Relaxed structures from a DFT study of an adlayer of atomic Al on Al-terminated NiAl(100)

They can include metastable forms and reference structures, such as a clean host or a free molecule. Learned potentials proposed many of the starting structures, and made any amorphous part.

A slab (Al56Ni36), relaxed in rev-vdW-DF2 with the first 48 atoms held:
92
Lattice="10.3862 0 0 -3.9947 9.5872 0 0 0 25" pbc="T T F"
Al 1.997 0.4 6
Al 5.992 1.198 6
Al -0.399 1.997 6
Al 3.595 2.796 6
Al 7.59 3.595 6
Al 1.198 4.394 6
Al 5.193 5.193 6
Al -1.198 5.992 6
Al 2.796 6.791 6
Al 6.791 7.59 6
Al 0.399 8.389 6
Al 4.394 9.188 6
Ni 0 0 7.44
Ni 3.995 0.799 7.44
Ni 7.989 1.598 7.44
Ni 1.598 2.397 7.44
Ni 5.593 3.196 7.44
Ni -0.799 3.995 7.44
Ni 3.196 4.794 7.44
Ni 7.19 5.593 7.44
Ni 0.799 6.392 7.44
Ni 4.794 7.19 7.44
Ni -1.598 7.989 7.44
Ni 2.397 8.788 7.44
Al 1.997 0.4 8.881
Al 5.992 1.198 8.881
Al -0.399 1.997 8.881
Al 3.595 2.796 8.881
Al 7.59 3.595 8.881
Al 1.198 4.394 8.881
Al 5.193 5.193 8.881
Al -1.198 5.992 8.881
Al 2.796 6.791 8.881
Al 6.791 7.59 8.881
Al 0.399 8.389 8.881
Al 4.394 9.188 8.881
Ni 0 0 10.321
Ni 3.995 0.799 10.321
Ni 7.989 1.598 10.321
Ni 1.598 2.397 10.321
Ni 5.593 3.196 10.321
Ni -0.799 3.995 10.321
Ni 3.196 4.794 10.321
Ni 7.19 5.593 10.321
Ni 0.799 6.392 10.321
Ni 4.794 7.19 10.321
Ni -1.598 7.989 10.321
Ni 2.397 8.788 10.321
Al 1.183 4.371 11.746
Al 2.796 6.791 11.736
Al 4.41 9.211 11.746
Al 2.002 0.396 11.781
Al 5.993 1.215 11.766
Al -0.399 1.997 11.76
Al 3.594 2.78 11.766
Al 7.585 3.598 11.781
Al 5.197 5.19 11.762
Al -1.213 5.985 11.766
Al 6.806 7.597 11.766
Al 0.395 8.392 11.762
Ni -0.003 0.015 13.246
Ni 4.01 0.802 13.25
Ni 8.005 1.601 13.246
Ni 1.583 2.394 13.246
Ni 5.578 3.192 13.25
Ni -0.796 3.98 13.247
Ni 3.15 4.773 13.153
Ni 7.188 5.607 13.249
Ni 0.798 6.341 13.153
Ni 4.795 7.241 13.152
Ni -1.595 7.974 13.249
Ni 2.443 8.809 13.152
Al -0.4 1.997 14.632
Al 5.142 5.227 14.577
Al 2.796 6.791 14.564
Al 0.451 8.355 14.577
Al 1.987 0.406 14.703
Al 6.051 1.188 14.682
Al 3.536 2.806 14.682
Al 7.6 3.588 14.703
Al 1.197 4.392 14.701
Al -1.167 5.942 14.682
Al 6.759 7.64 14.682
Al 4.396 9.19 14.701
Al 4.089 0.74 16.626
Al 5.498 3.254 16.627
Al 7.1 5.657 16.627
Al -1.508 7.925 16.627
Al 3.217 4.869 16.668
Al 0.86 6.44 16.669
Al 4.732 7.142 16.669
Al 2.376 8.713 16.669

A slab (Al56Ni36), relaxed in rev-vdW-DF2 with the first 48 atoms held:
92
Lattice="10.3862 0 0 -3.9947 9.5872 0 0 0 25" pbc="T T F"
Al 1.997 0.4 6
Al 5.992 1.198 6
Al -0.399 1.997 6
Al 3.595 2.796 6
Al 7.59 3.595 6
Al 1.198 4.394 6
Al 5.193 5.193 6
Al -1.198 5.992 6
Al 2.796 6.791 6
Al 6.791 7.59 6
Al 0.399 8.389 6
Al 4.394 9.188 6
Ni 0 0 7.44
Ni 3.995 0.799 7.44
Ni 7.989 1.598 7.44
Ni 1.598 2.397 7.44
Ni 5.593 3.196 7.44
Ni -0.799 3.995 7.44
Ni 3.196 4.794 7.44
Ni 7.19 5.593 7.44
Ni 0.799 6.392 7.44
Ni 4.794 7.19 7.44
Ni -1.598 7.989 7.44
Ni 2.397 8.788 7.44
Al 1.997 0.4 8.881
Al 5.992 1.198 8.881
Al -0.399 1.997 8.881
Al 3.595 2.796 8.881
Al 7.59 3.595 8.881
Al 1.198 4.394 8.881
Al 5.193 5.193 8.881
Al -1.198 5.992 8.881
Al 2.796 6.791 8.881
Al 6.791 7.59 8.881
Al 0.399 8.389 8.881
Al 4.394 9.188 8.881
Ni 0 0 10.321
Ni 3.995 0.799 10.321
Ni 7.989 1.598 10.321
Ni 1.598 2.397 10.321
Ni 5.593 3.196 10.321
Ni -0.799 3.995 10.321
Ni 3.196 4.794 10.321
Ni 7.19 5.593 10.321
Ni 0.799 6.392 10.321
Ni 4.794 7.19 10.321
Ni -1.598 7.989 10.321
Ni 2.397 8.788 10.321
Al 5.19 5.172 11.739
Al 2.763 6.805 11.743
Al 6.811 7.59 11.735
Al 4.39 9.217 11.741
Al 2.013 0.393 11.772
Al 5.995 1.224 11.769
Al -0.402 1.99 11.776
Al 3.59 2.804 11.772
Al 7.596 3.58 11.77
Al 1.187 4.39 11.772
Al -1.18 5.966 11.763
Al 0.397 8.385 11.767
Ni 4.777 7.21 13.07
Ni 4.022 0.82 13.235
Ni 1.579 2.396 13.236
Ni 5.59 3.203 13.245
Ni 3.163 4.832 13.201
Ni 7.216 5.57 13.153
Ni 0.784 6.365 13.244
Ni -1.579 7.928 13.209
Ni 2.39 8.863 13.192
Ni -3.988 9.573 13.185
Ni 7.997 1.604 13.27
Ni -0.784 3.928 13.301
Al 2.028 0.382 14.634
Al 5.182 5.274 14.556
Al 2.836 6.848 14.582
Al 6.747 7.564 14.571
Al 0.386 8.434 14.648
Al 4.399 9.173 14.629
Al -0.378 1.939 14.749
Al 3.558 2.803 14.662
Al 7.599 3.602 14.689
Al 1.204 4.375 14.72
Al -1.212 5.925 14.688
Al 5.996 1.21 14.788
Al 5.533 3.291 16.515
Al 3.251 4.893 16.59
Al 7.036 5.642 16.649
Al 0.838 6.484 16.596
Al -1.654 7.91 16.603
Al 2.416 8.739 16.626
Al -3.932 9.558 16.552
Al 4.79 7.286 16.789

A slab (Al58Ni36), relaxed in rev-vdW-DF2 with the first 48 atoms held:
94
Lattice="10.3862 0 0 -3.9947 9.5872 0 0 0 25" pbc="T T F"
Al 1.997 0.4 6
Al 5.992 1.198 6
Al -0.399 1.997 6
Al 3.595 2.796 6
Al 7.59 3.595 6
Al 1.198 4.394 6
Al 5.193 5.193 6
Al -1.198 5.992 6
Al 2.796 6.791 6
Al 6.791 7.59 6
Al 0.399 8.389 6
Al 4.394 9.188 6
Ni 0 0 7.44
Ni 3.995 0.799 7.44
Ni 7.989 1.598 7.44
Ni 1.598 2.397 7.44
Ni 5.593 3.196 7.44
Ni -0.799 3.995 7.44
Ni 3.196 4.794 7.44
Ni 7.19 5.593 7.44
Ni 0.799 6.392 7.44
Ni 4.794 7.19 7.44
Ni -1.598 7.989 7.44
Ni 2.397 8.788 7.44
Al 1.997 0.4 8.881
Al 5.992 1.198 8.881
Al -0.399 1.997 8.881
Al 3.595 2.796 8.881
Al 7.59 3.595 8.881
Al 1.198 4.394 8.881
Al 5.193 5.193 8.881
Al -1.198 5.992 8.881
Al 2.796 6.791 8.881
Al 6.791 7.59 8.881
Al 0.399 8.389 8.881
Al 4.394 9.188 8.881
Ni 0 0 10.321
Ni 3.995 0.799 10.321
Ni 7.989 1.598 10.321
Ni 1.598 2.397 10.321
Ni 5.593 3.196 10.321
Ni -0.799 3.995 10.321
Ni 3.196 4.794 10.321
Ni 7.19 5.593 10.321
Ni 0.799 6.392 10.321
Ni 4.794 7.19 10.321
Ni -1.598 7.989 10.321
Ni 2.397 8.788 10.321
Al 2.017 0.412 11.759
Al 5.992 1.198 11.766
Al -0.4 1.997 11.758
Al 3.596 2.796 11.767
Al 7.57 3.582 11.76
Al 1.195 4.397 11.761
Al 5.189 5.17 11.759
Al -1.216 6.004 11.755
Al 2.797 6.792 11.76
Al 6.808 7.579 11.755
Al 0.404 8.412 11.76
Al 4.398 9.185 11.761
Ni 7.978 1.597 13.211
Ni 1.609 2.398 13.211
Ni -0.848 4.013 13.179
Ni 3.198 4.783 13.211
Ni 7.163 5.55 13.201
Ni 0.763 6.43 13.18
Ni 4.83 7.152 13.18
Ni -1.57 8.032 13.201
Ni 2.394 8.799 13.212
Ni -3.946 9.569 13.179
Ni 4.014 0.828 13.255
Ni 5.573 3.167 13.255
Al -0.399 1.997 14.606
Al 1.151 4.425 14.607
Al -1.202 5.994 14.641
Al 2.796 6.791 14.607
Al 6.796 7.588 14.642
Al 4.442 9.157 14.608
Al 2.031 0.417 14.713
Al 6.001 1.193 14.727
Al 3.586 2.802 14.726
Al 7.557 3.578 14.712
Al 5.189 5.155 14.714
Al 0.403 8.426 14.713
Al 8.065 1.527 16.66
Al 1.522 2.467 16.66
Al 3.103 4.837 16.66
Al 7.223 5.64 16.703
Al -1.63 7.942 16.704
Al 2.49 8.745 16.659
Al 0.047 0 16.798
Al -0.845 3.995 16.797
Al 0.782 6.433 16.797
Al 4.811 7.149 16.797

A slab (Al58Ni36), relaxed in rev-vdW-DF2 with the first 48 atoms held:
94
Lattice="10.3862 0 0 -3.9947 9.5872 0 0 0 25" pbc="T T F"
Al 1.997 0.4 6
Al 5.992 1.198 6
Al -0.399 1.997 6
Al 3.595 2.796 6
Al 7.59 3.595 6
Al 1.198 4.394 6
Al 5.193 5.193 6
Al -1.198 5.992 6
Al 2.796 6.791 6
Al 6.791 7.59 6
Al 0.399 8.389 6
Al 4.394 9.188 6
Ni 0 0 7.44
Ni 3.995 0.799 7.44
Ni 7.989 1.598 7.44
Ni 1.598 2.397 7.44
Ni 5.593 3.196 7.44
Ni -0.799 3.995 7.44
Ni 3.196 4.794 7.44
Ni 7.19 5.593 7.44
Ni 0.799 6.392 7.44
Ni 4.794 7.19 7.44
Ni -1.598 7.989 7.44
Ni 2.397 8.788 7.44
Al 1.997 0.4 8.881
Al 5.992 1.198 8.881
Al -0.399 1.997 8.881
Al 3.595 2.796 8.881
Al 7.59 3.595 8.881
Al 1.198 4.394 8.881
Al 5.193 5.193 8.881
Al -1.198 5.992 8.881
Al 2.796 6.791 8.881
Al 6.791 7.59 8.881
Al 0.399 8.389 8.881
Al 4.394 9.188 8.881
Ni 0 0 10.321
Ni 3.995 0.799 10.321
Ni 7.989 1.598 10.321
Ni 1.598 2.397 10.321
Ni 5.593 3.196 10.321
Ni -0.799 3.995 10.321
Ni 3.196 4.794 10.321
Ni 7.19 5.593 10.321
Ni 0.799 6.392 10.321
Ni 4.794 7.19 10.321
Ni -1.598 7.989 10.321
Ni 2.397 8.788 10.321
Al 1.99 0.392 11.757
Al 5.993 1.2 11.766
Al -0.403 1.988 11.757
Al 3.599 2.805 11.757
Al 7.588 3.593 11.766
Al 1.205 4.401 11.757
Al 5.186 5.186 11.757
Al -1.197 5.994 11.766
Al 2.792 6.782 11.757
Al 6.795 7.599 11.757
Al 0.398 8.387 11.766
Al 4.401 9.195 11.757
Ni 0 0 13.226
Ni 3.967 0.818 13.191
Ni 8.004 1.588 13.233
Ni 1.597 2.397 13.162
Ni 5.578 3.205 13.233
Ni -0.771 3.976 13.19
Ni 3.196 4.794 13.226
Ni 7.163 5.611 13.192
Ni 0.814 6.382 13.234
Ni 4.793 7.191 13.162
Ni -1.613 7.999 13.235
Ni 2.425 8.77 13.191
Al 5.989 1.192 14.631
Al 7.595 3.601 14.631
Al -1.202 5.985 14.631
Al 0.404 8.395 14.631
Al 1.997 0.444 14.696
Al -0.359 2.014 14.695
Al 3.555 2.78 14.695
Al 1.199 4.35 14.696
Al 5.193 5.237 14.695
Al 2.838 6.808 14.696
Al 6.75 7.573 14.696
Al 4.395 9.144 14.696
Al 0.001 -0.001 16.611
Al 3.197 4.792 16.611
Al 4.048 0.763 16.677
Al -0.85 4.029 16.68
Al 7.243 5.557 16.676
Al 2.346 8.823 16.679
Al 8.031 1.571 16.786
Al 5.556 3.22 16.788
Al 0.84 6.364 16.785
Al -1.634 8.013 16.788

A slab (Al58Ni36), relaxed in rev-vdW-DF2 with the first 48 atoms held:
94
Lattice="10.3862 0 0 -3.9947 9.5872 0 0 0 25" pbc="T T F"
Al 1.997 0.4 6
Al 5.992 1.198 6
Al -0.399 1.997 6
Al 3.595 2.796 6
Al 7.59 3.595 6
Al 1.198 4.394 6
Al 5.193 5.193 6
Al -1.198 5.992 6
Al 2.796 6.791 6
Al 6.791 7.59 6
Al 0.399 8.389 6
Al 4.394 9.188 6
Ni 0 0 7.44
Ni 3.995 0.799 7.44
Ni 7.989 1.598 7.44
Ni 1.598 2.397 7.44
Ni 5.593 3.196 7.44
Ni -0.799 3.995 7.44
Ni 3.196 4.794 7.44
Ni 7.19 5.593 7.44
Ni 0.799 6.392 7.44
Ni 4.794 7.19 7.44
Ni -1.598 7.989 7.44
Ni 2.397 8.788 7.44
Al 1.997 0.4 8.881
Al 5.992 1.198 8.881
Al -0.399 1.997 8.881
Al 3.595 2.796 8.881
Al 7.59 3.595 8.881
Al 1.198 4.394 8.881
Al 5.193 5.193 8.881
Al -1.198 5.992 8.881
Al 2.796 6.791 8.881
Al 6.791 7.59 8.881
Al 0.399 8.389 8.881
Al 4.394 9.188 8.881
Ni 0 0 10.321
Ni 3.995 0.799 10.321
Ni 7.989 1.598 10.321
Ni 1.598 2.397 10.321
Ni 5.593 3.196 10.321
Ni -0.799 3.995 10.321
Ni 3.196 4.794 10.321
Ni 7.19 5.593 10.321
Ni 0.799 6.392 10.321
Ni 4.794 7.19 10.321
Ni -1.598 7.989 10.321
Ni 2.397 8.788 10.321
Al 2.004 0.417 11.757
Al 5.991 1.2 11.77
Al -0.387 2.006 11.761
Al 3.597 2.795 11.77
Al 7.588 3.596 11.77
Al 1.186 4.385 11.761
Al 5.195 5.192 11.77
Al -1.205 5.975 11.757
Al 2.8 6.806 11.761
Al 6.778 7.578 11.757
Al 0.413 8.401 11.757
Al 4.39 9.173 11.761
Ni 0 0 13.152
Ni 4.005 0.814 13.241
Ni 8.012 1.583 13.182
Ni 1.601 2.411 13.24
Ni 5.593 3.196 13.224
Ni -0.803 3.981 13.24
Ni 3.173 4.809 13.182
Ni 7.18 5.577 13.241
Ni 0.799 6.391 13.152
Ni 4.782 7.182 13.24
Ni -1.598 7.989 13.151
Ni 2.408 8.797 13.24
Al 1.996 0.378 14.634
Al -1.197 6.013 14.635
Al 6.81 7.599 14.634
Al 0.38 8.379 14.634
Al 6.044 1.198 14.691
Al -0.426 1.969 14.686
Al 3.575 2.845 14.69
Al 7.61 3.547 14.691
Al 1.226 4.422 14.686
Al 5.141 5.193 14.691
Al 2.781 6.755 14.686
Al 4.41 9.224 14.686
Al 5.592 3.195 16.564
Al 1.533 2.341 16.701
Al -0.733 4.051 16.701
Al 0.729 6.439 16.681
Al 4.82 7.273 16.701
Al 2.371 8.707 16.701
Al -3.924 9.541 16.681
Al 4.021 0.838 16.784
Al 7.164 5.553 16.784
Al -1.598 7.989 16.801

A slab (Al60Ni36), relaxed in rev-vdW-DF2 with the first 48 atoms held:
96
Lattice="10.3862 0 0 -3.9947 9.5872 0 0 0 25" pbc="T T F"
Al 1.997 0.4 6
Al 5.992 1.198 6
Al -0.399 1.997 6
Al 3.595 2.796 6
Al 7.59 3.595 6
Al 1.198 4.394 6
Al 5.193 5.193 6
Al -1.198 5.992 6
Al 2.796 6.791 6
Al 6.791 7.59 6
Al 0.399 8.389 6
Al 4.394 9.188 6
Ni 0 0 7.44
Ni 3.995 0.799 7.44
Ni 7.989 1.598 7.44
Ni 1.598 2.397 7.44
Ni 5.593 3.196 7.44
Ni -0.799 3.995 7.44
Ni 3.196 4.794 7.44
Ni 7.19 5.593 7.44
Ni 0.799 6.392 7.44
Ni 4.794 7.19 7.44
Ni -1.598 7.989 7.44
Ni 2.397 8.788 7.44
Al 1.997 0.4 8.881
Al 5.992 1.198 8.881
Al -0.399 1.997 8.881
Al 3.595 2.796 8.881
Al 7.59 3.595 8.881
Al 1.198 4.394 8.881
Al 5.193 5.193 8.881
Al -1.198 5.992 8.881
Al 2.796 6.791 8.881
Al 6.791 7.59 8.881
Al 0.399 8.389 8.881
Al 4.394 9.188 8.881
Ni 0 0 10.321
Ni 3.995 0.799 10.321
Ni 7.989 1.598 10.321
Ni 1.598 2.397 10.321
Ni 5.593 3.196 10.321
Ni -0.799 3.995 10.321
Ni 3.196 4.794 10.321
Ni 7.19 5.593 10.321
Ni 0.799 6.392 10.321
Ni 4.794 7.19 10.321
Ni -1.598 7.989 10.321
Ni 2.397 8.788 10.321
Al 1.997 0.399 11.758
Al 5.992 1.198 11.757
Al -0.4 1.997 11.759
Al 3.595 2.797 11.758
Al 7.59 3.595 11.759
Al 1.199 4.394 11.76
Al 5.193 5.194 11.758
Al -1.198 5.992 11.759
Al 2.796 6.791 11.759
Al 6.79 7.591 11.759
Al 0.399 8.389 11.759
Al 4.394 9.188 11.759
Ni 0 0 13.201
Ni 3.994 0.799 13.196
Ni 7.988 1.598 13.201
Ni 1.598 2.396 13.201
Ni 5.593 3.196 13.197
Ni -0.798 3.995 13.199
Ni 3.196 4.793 13.201
Ni 7.19 5.592 13.2
Ni 0.799 6.393 13.201
Ni 4.794 7.191 13.2
Ni -1.598 7.989 13.198
Ni 2.397 8.788 13.198
Al 1.999 0.398 14.669
Al 5.99 1.199 14.669
Al -0.4 1.998 14.669
Al 3.597 2.795 14.669
Al 7.59 3.595 14.669
Al 1.199 4.394 14.669
Al 5.193 5.192 14.669
Al -1.199 5.992 14.669
Al 2.797 6.792 14.67
Al 6.792 7.59 14.669
Al 0.399 8.39 14.669
Al 4.394 9.188 14.67
Al 0.001 0 16.825
Al 3.995 0.798 16.83
Al 7.989 1.598 16.825
Al 1.599 2.397 16.825
Al 5.593 3.195 16.828
Al -0.799 3.995 16.827
Al 3.198 4.793 16.826
Al 7.191 5.592 16.826
Al 0.8 6.391 16.825
Al 4.794 7.19 16.826
Al -1.597 7.99 16.828
Al 2.396 8.789 16.827

A slab (Al60Ni36), relaxed in rev-vdW-DF2 with the first 48 atoms held:
96
Lattice="10.3862 0 0 -3.9947 9.5872 0 0 0 25" pbc="T T F"
Al 1.997 0.4 6
Al 5.992 1.198 6
Al -0.399 1.997 6
Al 3.595 2.796 6
Al 7.59 3.595 6
Al 1.198 4.394 6
Al 5.193 5.193 6
Al -1.198 5.992 6
Al 2.796 6.791 6
Al 6.791 7.59 6
Al 0.399 8.389 6
Al 4.394 9.188 6
Ni 0 0 7.44
Ni 3.995 0.799 7.44
Ni 7.989 1.598 7.44
Ni 1.598 2.397 7.44
Ni 5.593 3.196 7.44
Ni -0.799 3.995 7.44
Ni 3.196 4.794 7.44
Ni 7.19 5.593 7.44
Ni 0.799 6.392 7.44
Ni 4.794 7.19 7.44
Ni -1.598 7.989 7.44
Ni 2.397 8.788 7.44
Al 1.997 0.4 8.881
Al 5.992 1.198 8.881
Al -0.399 1.997 8.881
Al 3.595 2.796 8.881
Al 7.59 3.595 8.881
Al 1.198 4.394 8.881
Al 5.193 5.193 8.881
Al -1.198 5.992 8.881
Al 2.796 6.791 8.881
Al 6.791 7.59 8.881
Al 0.399 8.389 8.881
Al 4.394 9.188 8.881
Ni 0 0 10.321
Ni 3.995 0.799 10.321
Ni 7.989 1.598 10.321
Ni 1.598 2.397 10.321
Ni 5.593 3.196 10.321
Ni -0.799 3.995 10.321
Ni 3.196 4.794 10.321
Ni 7.19 5.593 10.321
Ni 0.799 6.392 10.321
Ni 4.794 7.19 10.321
Ni -1.598 7.989 10.321
Ni 2.397 8.788 10.321
Al 5.997 1.188 11.743
Al 7.606 3.596 11.747
Al 5.185 5.192 11.75
Al 0.399 8.386 11.744
Al 1.986 0.407 11.755
Al -0.393 2.005 11.76
Al 3.584 2.804 11.754
Al 1.2 4.396 11.768
Al -1.192 5.988 11.754
Al 2.798 6.786 11.752
Al 6.788 7.595 11.753
Al 4.391 9.181 11.756
Ni 5.618 3.181 13.147
Ni 10.364 0.022 13.208
Ni 3.982 0.791 13.165
Ni 8.001 1.597 13.183
Ni 1.59 2.407 13.247
Ni -0.793 3.985 13.229
Ni 3.189 4.805 13.231
Ni 7.198 5.589 13.181
Ni 0.803 6.408 13.19
Ni 4.787 7.173 13.203
Ni -1.593 7.999 13.182
Ni 2.389 8.779 13.192
Al 2.01 0.387 14.638
Al 5.966 1.19 14.603
Al 3.645 2.787 14.604
Al 7.559 3.593 14.635
Al 5.21 5.176 14.636
Al -1.182 6.031 14.642
Al 6.79 7.567 14.607
Al 4.377 9.169 14.638
Al -0.41 1.982 14.718
Al 1.197 4.454 14.691
Al 2.77 6.798 14.679
Al 0.397 8.374 14.673
Al -0.84 4.132 16.575
Al 7.773 1.56 16.688
Al 1.801 2.415 16.696
Al 3.232 4.778 16.69
Al -1.604 7.977 16.705
Al 2.392 8.745 16.705
Al 6.378 9.353 16.7
Al 4.068 0.699 16.838
Al 5.519 3.212 16.808
Al 7.164 5.629 16.812
Al 4.705 7.123 16.837
Al -0.409 1.998 18.074

A slab (Al60Ni36), relaxed in rev-vdW-DF2 with the first 48 atoms held:
96
Lattice="10.3862 0 0 -3.9947 9.5872 0 0 0 25" pbc="T T F"
Al 1.997 0.4 6
Al 5.992 1.198 6
Al -0.399 1.997 6
Al 3.595 2.796 6
Al 7.59 3.595 6
Al 1.198 4.394 6
Al 5.193 5.193 6
Al -1.198 5.992 6
Al 2.796 6.791 6
Al 6.791 7.59 6
Al 0.399 8.389 6
Al 4.394 9.188 6
Ni 0 0 7.44
Ni 3.995 0.799 7.44
Ni 7.989 1.598 7.44
Ni 1.598 2.397 7.44
Ni 5.593 3.196 7.44
Ni -0.799 3.995 7.44
Ni 3.196 4.794 7.44
Ni 7.19 5.593 7.44
Ni 0.799 6.392 7.44
Ni 4.794 7.19 7.44
Ni -1.598 7.989 7.44
Ni 2.397 8.788 7.44
Al 1.997 0.4 8.881
Al 5.992 1.198 8.881
Al -0.399 1.997 8.881
Al 3.595 2.796 8.881
Al 7.59 3.595 8.881
Al 1.198 4.394 8.881
Al 5.193 5.193 8.881
Al -1.198 5.992 8.881
Al 2.796 6.791 8.881
Al 6.791 7.59 8.881
Al 0.399 8.389 8.881
Al 4.394 9.188 8.881
Ni 0 0 10.321
Ni 3.995 0.799 10.321
Ni 7.989 1.598 10.321
Ni 1.598 2.397 10.321
Ni 5.593 3.196 10.321
Ni -0.799 3.995 10.321
Ni 3.196 4.794 10.321
Ni 7.19 5.593 10.321
Ni 0.799 6.392 10.321
Ni 4.794 7.19 10.321
Ni -1.598 7.989 10.321
Ni 2.397 8.788 10.321
Al 2.009 0.39 11.748
Al 5.981 1.205 11.739
Al 7.595 3.615 11.746
Al 5.191 5.217 11.747
Al 6.79 7.575 11.741
Al 4.389 9.186 11.735
Al -0.383 2.008 11.75
Al 3.574 2.8 11.756
Al 1.198 4.38 11.775
Al -1.185 5.971 11.764
Al 2.783 6.797 11.764
Al 0.408 8.375 11.759
Ni 7.983 1.612 13.116
Ni 5.573 3.233 13.128
Ni -3.982 9.581 13.117
Ni 3.994 0.801 13.164
Ni 1.611 2.332 13.246
Ni -0.8 3.97 13.232
Ni 3.195 4.81 13.2
Ni 7.199 5.6 13.214
Ni 4.77 7.22 13.205
Ni -1.591 7.944 13.171
Ni 2.404 8.824 13.2
Ni 0.811 6.372 13.251
Al 5.996 1.267 14.6
Al -0.444 1.962 14.639
Al 7.584 3.582 14.625
Al 5.196 5.203 14.626
Al 6.783 7.617 14.591
Al 0.402 8.419 14.621
Al 4.41 9.248 14.594
Al 2.022 0.302 14.668
Al 3.606 2.826 14.662
Al 1.174 4.33 14.663
Al -1.181 5.966 14.698
Al 2.803 6.801 14.674
Al 7.295 5.695 16.642
Al 0.805 6.449 16.649
Al 1.388 1.96 16.708
Al 4.762 7.247 16.727
Al 2.422 8.944 16.729
Al 4.423 1.581 16.92
Al 9.135 0.709 17.033
Al 7.071 2.402 16.988
Al 2.473 4.36 17.082
Al -3.155 8.595 17.12
Al -0.513 8.72 17.227
Al 5.079 4.361 17.252

A slab (Al62Ni36), relaxed in rev-vdW-DF2 with the first 48 atoms held:
98
Lattice="10.3862 0 0 -3.9947 9.5872 0 0 0 25" pbc="T T F"
Al 1.997 0.4 6
Al 5.992 1.198 6
Al -0.399 1.997 6
Al 3.595 2.796 6
Al 7.59 3.595 6
Al 1.198 4.394 6
Al 5.193 5.193 6
Al -1.198 5.992 6
Al 2.796 6.791 6
Al 6.791 7.59 6
Al 0.399 8.389 6
Al 4.394 9.188 6
Ni 0 0 7.44
Ni 3.995 0.799 7.44
Ni 7.989 1.598 7.44
Ni 1.598 2.397 7.44
Ni 5.593 3.196 7.44
Ni -0.799 3.995 7.44
Ni 3.196 4.794 7.44
Ni 7.19 5.593 7.44
Ni 0.799 6.392 7.44
Ni 4.794 7.19 7.44
Ni -1.598 7.989 7.44
Ni 2.397 8.788 7.44
Al 1.997 0.4 8.881
Al 5.992 1.198 8.881
Al -0.399 1.997 8.881
Al 3.595 2.796 8.881
Al 7.59 3.595 8.881
Al 1.198 4.394 8.881
Al 5.193 5.193 8.881
Al -1.198 5.992 8.881
Al 2.796 6.791 8.881
Al 6.791 7.59 8.881
Al 0.399 8.389 8.881
Al 4.394 9.188 8.881
Ni 0 0 10.321
Ni 3.995 0.799 10.321
Ni 7.989 1.598 10.321
Ni 1.598 2.397 10.321
Ni 5.593 3.196 10.321
Ni -0.799 3.995 10.321
Ni 3.196 4.794 10.321
Ni 7.19 5.593 10.321
Ni 0.799 6.392 10.321
Ni 4.794 7.19 10.321
Ni -1.598 7.989 10.321
Ni 2.397 8.788 10.321
Al 1.968 0.415 11.736
Al 6.022 1.183 11.736
Al 3.561 2.823 11.746
Al 7.616 3.574 11.736
Al 5.155 5.213 11.745
Al -1.16 5.971 11.746
Al 6.765 7.612 11.736
Al 0.433 8.361 11.745
Al -0.402 1.995 11.771
Al 1.202 4.399 11.792
Al 2.792 6.785 11.791
Al 4.396 9.192 11.771
Ni 3.996 0.798 13.081
Ni 5.584 3.201 13.067
Ni 7.19 5.594 13.081
Ni -1.59 7.984 13.067
Ni 1.569 2.397 13.248
Ni -0.788 3.968 13.248
Ni 4.783 7.217 13.245
Ni 2.425 8.789 13.245
Ni 10.359 0.018 13.271
Ni 8.016 1.58 13.273
Ni 3.158 4.818 13.329
Ni 0.836 6.365 13.326
Al 2.038 0.35 14.572
Al 5.952 1.248 14.574
Al 3.646 2.729 14.567
Al 7.528 3.614 14.573
Al 5.273 5.173 14.567
Al -1.278 6.014 14.568
Al 6.851 7.573 14.574
Al 0.349 8.453 14.567
Al -0.396 2.002 14.747
Al 4.39 9.181 14.746
Al 1.179 4.367 14.779
Al 2.813 6.819 14.776
Al 3.616 4.517 16.637
Al 0.373 6.68 16.648
Al 7.848 1.689 16.805
Al 1.819 2.167 16.759
Al -1.102 4.114 16.761
Al 5.083 7.076 16.762
Al 2.175 9.015 16.764
Al -3.858 9.493 16.805
Al 4.859 1.954 17.065
Al 6.451 4.341 17.064
Al -2.468 6.835 17.067
Al -0.876 9.228 17.064
Al 1.243 4.465 18.027
Al 2.747 6.721 18.04
